Relaxed point defects in MgSn4Nb6C8Hf4 (R-3m)

Each is one defect in a periodic cell, named by the atoms that it adds and removes. Nearby atoms may have rearranged, and its site needn't be the most stable one. Unless it was free, the lattice is the bulk crystal's, which may come from another functional.

One interstitial He atom (C56HeHf28Mg7Nb42Sn28), relaxed in r2SCAN with the lattice free:
162
Lattice="8.0788 2.7851 -0.0714 1.6053 8.3855 0.036 6.073 -18.4053 37.6606" pbc="T T T"
Sn 4.871 0.914 2.33
Sn 6.483 3.707 2.331
Sn 8.096 6.501 2.331
Sn 9.708 9.295 2.331
Sn 1.638 0.918 2.367
Sn 3.25 3.711 2.366
Sn 4.863 6.506 2.367
Nb 1.664 -0.961 4.696
Nb 3.277 1.833 4.696
Nb 6.511 1.828 4.66
Nb 4.89 4.627 4.695
Nb 8.123 4.622 4.66
Nb 6.503 7.42 4.696
Nb 9.736 7.416 4.66
C 6.527 -0.043 5.821
C 8.139 2.75 5.821
C 9.752 5.544 5.821
C 3.293 -0.04 5.857
C 4.907 2.754 5.856
C 6.519 5.548 5.857
C 3.286 5.552 5.892
Hf 3.311 -1.912 7.21
Hf 4.925 0.881 7.211
Hf 8.157 0.877 7.176
Hf 3.305 3.68 7.247
Hf 6.537 3.676 7.21
Hf 9.77 3.671 7.174
Hf 8.15 6.469 7.21
C 8.176 -0.996 8.535
C 9.788 1.798 8.536
C 4.942 -0.992 8.571
C 3.322 1.806 8.607
C 6.556 1.802 8.572
C 4.936 4.601 8.606
C 8.168 4.596 8.571
Nb 4.957 -2.864 9.816
Nb 6.573 -0.071 9.82
Nb 9.806 -0.074 9.786
Nb 8.184 2.723 9.819
Nb 9.797 5.518 9.816
Nb 3.338 -0.065 9.852
Nb 4.954 2.727 9.856
C 9.821 -1.946 11.041
C 3.354 -1.938 11.114
C 6.589 -1.941 11.076
C 4.97 0.856 11.114
C 8.202 0.853 11.08
C 6.58 3.648 11.114
C 9.814 3.645 11.076
Hf 6.603 -3.816 12.425
Hf 8.22 -1.018 12.437
Hf 9.83 1.773 12.437
Hf 11.447 4.568 12.428
Hf 3.373 -3.813 12.472
Hf 4.983 -1.014 12.463
Hf 6.602 1.774 12.476
C 3.392 -5.687 13.827
C 4.995 -2.894 13.816
C 8.235 -2.885 13.776
C 6.619 -0.096 13.833
C 9.849 -0.098 13.799
C 8.23 2.698 13.835
C 11.46 2.697 13.786
Nb 8.258 -4.742 14.937
Nb 5.022 -4.768 15.001
Nb 6.614 -1.981 14.969
Nb 9.873 -1.976 14.961
Nb 5.019 0.828 15.035
Nb 8.261 0.817 15.027
Nb 11.485 0.82 14.957
Sn 5.059 -6.648 17.327
Sn 8.369 -6.473 17.259
Sn 6.591 -3.856 17.345
Sn 9.919 -3.817 17.315
Sn 8.178 -1.221 17.295
Sn 11.444 -1.007 17.333
Sn 5.023 -1.041 17.384
He 7.072 -7.806 18.79
Sn 10.727 -6.186 20.233
Sn 4.306 -6.221 20.284
Sn 7.571 -6.006 20.322
Sn 5.831 -3.41 20.302
Sn 9.159 -3.371 20.271
Sn 10.691 -0.579 20.29
Sn 7.381 -0.754 20.358
Nb 10.731 -8.055 22.581
Nb 7.489 -8.044 22.59
Nb 9.135 -5.246 22.648
Nb 10.728 -2.459 22.616
Nb 4.265 -8.047 22.66
Nb 5.877 -5.251 22.656
Nb 7.492 -2.485 22.68
C 4.29 -9.924 23.83
C 7.52 -9.925 23.782
C 5.901 -7.129 23.818
C 9.131 -7.131 23.784
C 7.515 -4.342 23.84
C 10.754 -4.333 23.801
C 12.357 -1.541 23.79
Hf 9.147 -9.001 25.14
Hf 12.377 -3.415 25.145
Hf 4.303 -11.795 25.189
Hf 5.92 -9 25.179
Hf 7.53 -6.209 25.179
Hf 10.766 -6.213 25.154
Hf 9.147 -3.411 25.192
C 5.936 -10.872 26.541
C 9.17 -10.875 26.503
C 7.548 -8.08 26.537
C 10.78 -8.083 26.503
C 9.161 -5.286 26.541
C 12.395 -5.289 26.503
C 5.929 -5.282 26.576
Nb 5.952 -12.746 27.801
Nb 10.795 -9.954 27.761
Nb 7.565 -9.95 27.798
Nb 5.944 -7.153 27.831
Nb 9.177 -7.156 27.796
Nb 12.412 -7.163 27.765
Nb 10.793 -4.364 27.801
C 7.582 -11.823 29.046
C 10.814 -11.828 29.01
C 9.194 -9.029 29.045
C 12.427 -9.033 29.01
C 10.807 -6.235 29.046
C 5.961 -9.025 29.081
C 7.573 -6.231 29.081
Hf 7.6 -13.696 30.407
Hf 5.98 -10.898 30.443
Hf 9.213 -10.903 30.406
Hf 12.445 -10.907 30.369
Hf 7.592 -8.104 30.441
Hf 10.825 -8.109 30.406
Hf 12.438 -5.315 30.407
C 12.463 -12.78 31.724
C 5.997 -12.771 31.796
C 9.231 -12.776 31.76
C 7.61 -9.977 31.795
C 10.843 -9.982 31.76
C 9.223 -7.184 31.796
C 12.456 -7.188 31.76
Nb 9.247 -14.648 32.921
Nb 10.86 -11.854 32.921
Nb 12.472 -9.06 32.921
Nb 14.085 -6.267 32.921
Nb 6.014 -14.643 32.956
Nb 7.627 -11.849 32.957
Nb 9.239 -9.055 32.956
Sn 10.887 -13.733 35.25
Sn 6.041 -16.522 35.286
Sn 7.654 -13.729 35.286
Sn 9.267 -10.934 35.286
Sn 12.5 -10.939 35.251
Sn 10.878 -8.142 35.287
Sn 14.112 -8.145 35.25
Mg 10.915 -15.612 37.621
Mg 14.148 -15.616 37.585
Mg 12.528 -12.819 37.621
Mg 14.141 -10.025 37.621
Mg 7.682 -15.608 37.657
Mg 9.295 -12.814 37.656
Mg 10.908 -10.02 37.657
